Relaxed structures from a DFT study of these cases:
- a layer of atomic H on the Al-terminated θ-CuAl2(001) surface; 9.6 H atoms/nm²
- subsurface interstitial H under the Al-terminated θ-CuAl2(001) surface
- inward diffusion of H at the Al-terminated θ-CuAl2(001) surface
- outward diffusion of H at the Al-terminated θ-CuAl2(001) surface
- the transition state for diffusion of H into the Al-terminated θ-CuAl2(001) surface

They can include metastable forms, forms that only their symmetry keeps from distorting, and reference structures, such as a clean host or a free molecule. Many lattices were held, and may come from another functional. Learned potentials proposed many of the starting structures, and made any amorphous part.

A slab (48 Al, 20 Cu and 7 H atoms), relaxed in rev-vdW-DF2 with the first 24 atoms held:
75
Lattice="8.5418 0 0 0 8.5418 0 0 0 25.7" pbc="T T F"
Al 2.135 0.783 5.5
Al 5.054 2.135 5.5
Al 7.758 2.135 5.5
Al 2.135 3.488 5.5
Al 6.406 5.054 5.5
Al 0.783 6.406 5.5
Al 3.488 6.406 5.5
Al 6.406 7.758 5.5
Cu 0 0 6.717
Cu 4.271 0 6.717
Cu 0 4.271 6.717
Cu 4.271 4.271 6.717
Al 6.406 0.783 7.934
Al 0.783 2.135 7.934
Al 3.488 2.135 7.934
Al 6.406 3.488 7.934
Al 2.135 5.054 7.934
Al 5.054 6.406 7.934
Al 7.758 6.406 7.934
Al 2.135 7.758 7.934
Cu 0 0 9.15
Cu 4.271 0 9.15
Cu 0 4.271 9.15
Cu 4.271 4.271 9.15
Al 7.764 2.133 10.346
Al 2.142 3.492 10.35
Al 6.398 5.048 10.345
Al 2.136 0.766 10.364
Al 5.037 2.135 10.375
Al 0.776 6.409 10.353
Al 3.512 6.406 10.364
Al 6.397 7.77 10.355
Cu 8.541 4.273 11.526
Cu 4.263 0.003 11.608
Cu 8.533 0 11.557
Cu 4.267 4.273 11.591
Al 6.388 0.783 12.749
Al 0.811 2.138 12.712
Al 6.399 3.473 12.707
Al 2.144 5.064 12.717
Al 7.722 6.417 12.706
Al 2.129 7.762 12.744
Al 3.494 2.15 12.782
Al 5.031 6.412 12.771
Cu 0.017 4.271 13.908
Cu 8.52 0.015 13.963
Cu 4.28 4.289 14.046
Cu 4.26 8.54 14.063
Al 7.627 2.142 15.008
Al 6.449 5.168 14.984
Al 0.914 6.411 14.999
Al 2.129 0.813 15.126
Al 2.145 3.505 15.116
Al 6.387 7.816 15.206
Al 4.941 2.143 15.276
Al 3.635 6.413 15.362
Cu 8.517 4.243 16.345
Cu 8.535 0.008 16.429
Cu 4.244 0.101 16.562
Cu 4.21 4.225 16.572
H 4.53 5.763 17.05
Al 0.884 2.138 17.165
Al 6.432 3.449 17.205
Al 7.75 6.364 17.206
Al 1.991 5.096 17.437
Al 2.077 7.687 17.39
Al 6.501 0.659 17.584
Al 3.732 2.185 17.89
Al 4.981 7.113 18.345
H 2.01 2.166 18.41
H 6.563 2.209 18.385
H 6.531 6.205 18.365
H 6.184 8.372 19.031
H 4.257 2.067 19.408
H 4.303 6.59 19.69

A slab (48 Al, 20 Cu and 7 H atoms), relaxed in rev-vdW-DF2 with the first 24 atoms held:
75
Lattice="8.5418 0 0 0 8.5418 0 0 0 25.7" pbc="T T F"
Al 2.135 0.783 5.5
Al 5.054 2.135 5.5
Al 7.758 2.135 5.5
Al 2.135 3.488 5.5
Al 6.406 5.054 5.5
Al 0.783 6.406 5.5
Al 3.488 6.406 5.5
Al 6.406 7.758 5.5
Cu 0 0 6.717
Cu 4.271 0 6.717
Cu 0 4.271 6.717
Cu 4.271 4.271 6.717
Al 6.406 0.783 7.934
Al 0.783 2.135 7.934
Al 3.488 2.135 7.934
Al 6.406 3.488 7.934
Al 2.135 5.054 7.934
Al 5.054 6.406 7.934
Al 7.758 6.406 7.934
Al 2.135 7.758 7.934
Cu 0 0 9.15
Cu 4.271 0 9.15
Cu 0 4.271 9.15
Cu 4.271 4.271 9.15
Al 2.139 3.49 10.348
Al 0.765 6.409 10.349
Al 2.138 0.767 10.367
Al 5.036 2.132 10.383
Al 7.763 2.132 10.351
Al 6.399 5.042 10.354
Al 3.516 6.409 10.361
Al 6.398 7.767 10.359
Cu 8.54 4.264 11.529
Cu 4.269 0.004 11.612
Cu 8.53 0.006 11.561
Cu 4.267 4.268 11.584
Al 0.819 2.134 12.722
Al 6.398 3.474 12.72
Al 2.134 5.086 12.663
Al 7.721 6.411 12.703
Al 2.129 7.756 12.707
Al 6.392 0.773 12.758
Al 3.494 2.138 12.793
Al 5.034 6.416 12.774
Cu 8.536 4.262 13.912
Cu 8.516 0.011 13.978
Cu 4.288 4.276 14.025
Cu 4.278 0.004 14.079
Al 7.591 2.134 15.014
Al 6.418 5.189 15.038
Al 0.888 6.405 15.004
Al 2.126 0.553 15.138
Al 2.14 3.67 15.059
Al 4.931 2.116 15.308
Al 3.615 6.414 15.322
Al 6.375 7.859 15.296
H 2.095 2.128 15.9
Cu 8.531 4.248 16.353
Cu 8.487 0.019 16.463
Cu 4.235 4.262 16.541
Cu 4.266 0.014 16.653
Al 6.427 3.438 17.193
Al 0.764 2.136 17.25
Al 7.778 6.353 17.253
Al 2.042 5.102 17.401
Al 2.04 7.694 17.462
Al 6.434 0.471 17.875
Al 3.81 2.162 17.922
Al 4.696 6.353 17.915
H 2.058 2.183 18.326
H 6.564 2.204 18.333
H 6.484 6.266 18.32
H 6.564 8.521 19.397
H 4.268 2.218 19.458
H 4.279 6.288 19.464

A slab (48 Al, 20 Cu and 7 H atoms), relaxed in rev-vdW-DF2 with the first 24 atoms held:
75
Lattice="8.5418 0 0 0 8.5418 0 0 0 25.7" pbc="T T F"
Al 2.135 0.783 5.5
Al 5.054 2.135 5.5
Al 7.758 2.135 5.5
Al 2.135 3.488 5.5
Al 6.406 5.054 5.5
Al 0.783 6.406 5.5
Al 3.488 6.406 5.5
Al 6.406 7.758 5.5
Cu 0 0 6.717
Cu 4.271 0 6.717
Cu 0 4.271 6.717
Cu 4.271 4.271 6.717
Al 6.406 0.783 7.934
Al 0.783 2.135 7.934
Al 3.488 2.135 7.934
Al 6.406 3.488 7.934
Al 2.135 5.054 7.934
Al 5.054 6.406 7.934
Al 7.758 6.406 7.934
Al 2.135 7.758 7.934
Cu 0 0 9.15
Cu 4.271 0 9.15
Cu 0 4.271 9.15
Cu 4.271 4.271 9.15
Al 7.77 2.13 10.345
Al 2.141 3.489 10.348
Al 2.14 0.762 10.372
Al 5.031 2.128 10.368
Al 6.402 5.048 10.352
Al 0.775 6.407 10.356
Al 3.51 6.409 10.375
Al 6.398 7.768 10.356
Cu 0.002 4.272 11.528
Cu 4.267 4.273 11.584
Cu 0 8.536 11.561
Cu 4.264 8.537 11.615
Al 6.4 0.762 12.726
Al 0.815 2.132 12.714
Al 6.404 3.431 12.662
Al 2.138 5.07 12.708
Al 7.719 6.413 12.707
Al 3.502 2.135 12.785
Al 5.039 6.417 12.777
Al 2.135 7.775 12.764
Cu 0.015 4.28 13.908
Cu 4.266 4.286 14.021
Cu 8.524 8.539 13.982
Cu 4.28 -0.001 14.089
Al 7.638 2.163 14.995
Al 6.423 5.02 14.966
Al 0.929 6.42 15.01
Al 2.156 3.483 15.098
Al 2.149 0.782 15.161
Al 4.931 2.144 15.289
Al 3.602 6.431 15.319
Al 6.397 8.087 15.296
H 6.484 6.454 15.899
Cu 0.013 4.272 16.347
Cu 8.528 0.058 16.466
Cu 4.285 4.289 16.532
Cu 4.294 0.027 16.661
Al 0.899 2.171 17.173
Al 6.47 3.424 17.205
Al 7.932 6.391 17.326
Al 2.081 5.113 17.369
Al 2.074 7.731 17.434
Al 6.464 0.479 17.907
Al 3.777 2.182 17.871
Al 4.678 6.375 17.946
H 6.502 6.327 18.226
H 2.053 2.215 18.39
H 6.56 2.208 18.353
H 4.278 2.243 19.397
H 6.606 8.531 19.426
H 4.316 6.289 19.505

A slab (48 Al, 20 Cu and 7 H atoms), relaxed in rev-vdW-DF2 with the first 24 atoms held:
75
Lattice="8.5418 0 0 0 8.5418 0 0 0 25.7" pbc="T T F"
Al 2.135 0.783 5.5
Al 5.054 2.135 5.5
Al 7.758 2.135 5.5
Al 2.135 3.488 5.5
Al 6.406 5.054 5.5
Al 0.783 6.406 5.5
Al 3.488 6.406 5.5
Al 6.406 7.758 5.5
Cu 0 0 6.717
Cu 4.271 0 6.717
Cu 0 4.271 6.717
Cu 4.271 4.271 6.717
Al 6.406 0.783 7.934
Al 0.783 2.135 7.934
Al 3.488 2.135 7.934
Al 6.406 3.488 7.934
Al 2.135 5.054 7.934
Al 5.054 6.406 7.934
Al 7.758 6.406 7.934
Al 2.135 7.758 7.934
Cu 0 0 9.15
Cu 4.271 0 9.15
Cu 0 4.271 9.15
Cu 4.271 4.271 9.15
Al 5.057 2.134 10.346
Al 6.413 7.762 10.34
Al 2.133 0.772 10.353
Al 7.786 2.134 10.371
Al 2.138 3.501 10.351
Al 6.412 5.039 10.353
Al 0.781 6.408 10.355
Al 3.513 6.403 10.372
Cu 4.263 0.004 11.563
Cu 0.004 4.277 11.567
Cu 4.279 4.266 11.562
Cu 0.006 8.536 11.581
Al 6.404 0.788 12.71
Al 3.461 2.139 12.733
Al 6.408 3.485 12.744
Al 2.132 5.063 12.717
Al 5.078 6.414 12.744
Al 0.792 2.134 12.753
Al 7.77 6.412 12.752
Al 2.12 7.762 12.751
Cu 4.264 0.014 13.971
Cu 0.006 4.286 13.997
Cu 4.265 4.261 13.97
Cu 8.532 8.526 14.032
Al 7.696 2.118 15.015
Al 3.365 6.41 15.027
Al 5.042 2.107 15.134
Al 2.149 3.484 15.108
Al 6.421 5.137 15.081
Al 2.142 0.787 15.167
Al 6.384 7.818 15.153
Al 0.675 6.421 15.269
Cu 4.296 0.024 16.447
Cu 4.34 4.221 16.434
Cu 0.005 0.004 16.547
Cu 0.02 4.336 16.496
Al 0.874 2.187 17.208
Al 6.5 3.288 17.175
Al 5.089 6.383 17.209
Al 2.252 5.099 17.381
Al 2.219 7.679 17.402
Al 3.651 2.177 17.548
H 7.43 8.293 17.702
Al 8.091 6.389 17.896
H 6.331 6.286 18.325
Al 5.731 0.604 18.36
H 6.66 2.091 18.369
H 2.109 2.161 18.397
H 4.456 1.834 18.992
H 8.532 6.407 19.439
H 5.95 8.471 19.791

A slab (48 Al, 20 Cu and 7 H atoms), relaxed in rev-vdW-DF2 with the first 24 atoms held:
75
Lattice="8.5418 0 0 0 8.5418 0 0 0 25.7" pbc="T T F"
Al 2.135 0.783 5.5
Al 5.054 2.135 5.5
Al 7.758 2.135 5.5
Al 2.135 3.488 5.5
Al 6.406 5.054 5.5
Al 0.783 6.406 5.5
Al 3.488 6.406 5.5
Al 6.406 7.758 5.5
Cu 0 0 6.717
Cu 4.271 0 6.717
Cu 0 4.271 6.717
Cu 4.271 4.271 6.717
Al 6.406 0.783 7.934
Al 0.783 2.135 7.934
Al 3.488 2.135 7.934
Al 6.406 3.488 7.934
Al 2.135 5.054 7.934
Al 5.054 6.406 7.934
Al 7.758 6.406 7.934
Al 2.135 7.758 7.934
Cu 0 0 9.15
Cu 4.271 0 9.15
Cu 0 4.271 9.15
Cu 4.271 4.271 9.15
Al 2.139 3.492 10.349
Al 6.406 5.038 10.35
Al 6.404 7.759 10.348
Al 2.138 0.758 10.37
Al 5.055 2.131 10.357
Al 7.773 2.131 10.36
Al 0.78 6.404 10.35
Al 3.514 6.404 10.369
Cu 0.007 4.269 11.541
Cu 4.275 0 11.591
Cu 4.271 4.259 11.569
Cu 8.538 8.532 11.565
Al 0.796 2.127 12.736
Al 6.406 3.478 12.738
Al 2.14 5.062 12.731
Al 7.739 6.401 12.736
Al 6.401 0.757 12.772
Al 3.494 2.129 12.769
Al 5.043 6.401 12.777
Al 2.135 7.751 12.76
Cu 0.005 4.266 13.941
Cu 4.278 4.252 13.999
Cu 4.273 8.535 14.041
Cu 8.54 8.525 13.99
Al 7.642 2.113 15.021
Al 2.15 3.452 15.084
Al 6.418 5.175 15.091
Al 2.145 0.747 15.15
Al 0.776 6.4 15.176
Al 4.958 2.102 15.258
Al 3.58 6.396 15.25
Al 6.404 7.824 15.276
Cu 0.004 4.284 16.391
Cu 4.297 4.239 16.491
Cu 8.518 8.502 16.488
Cu 4.298 0 16.576
Al 0.883 2.128 17.167
Al 6.478 3.375 17.205
Al 2.145 5.065 17.354
Al 2.133 7.691 17.407
Al 6.453 0.396 17.847
Al 3.781 2.134 17.842
Al 8.134 6.332 17.849
Al 4.687 6.346 17.903
H 6.409 6.391 17.854
H 6.548 2.127 18.322
H 2.059 2.168 18.364
H 4.283 2.17 19.366
H 8.469 6.182 19.412
H 6.511 8.426 19.365
H 4.354 6.234 19.467
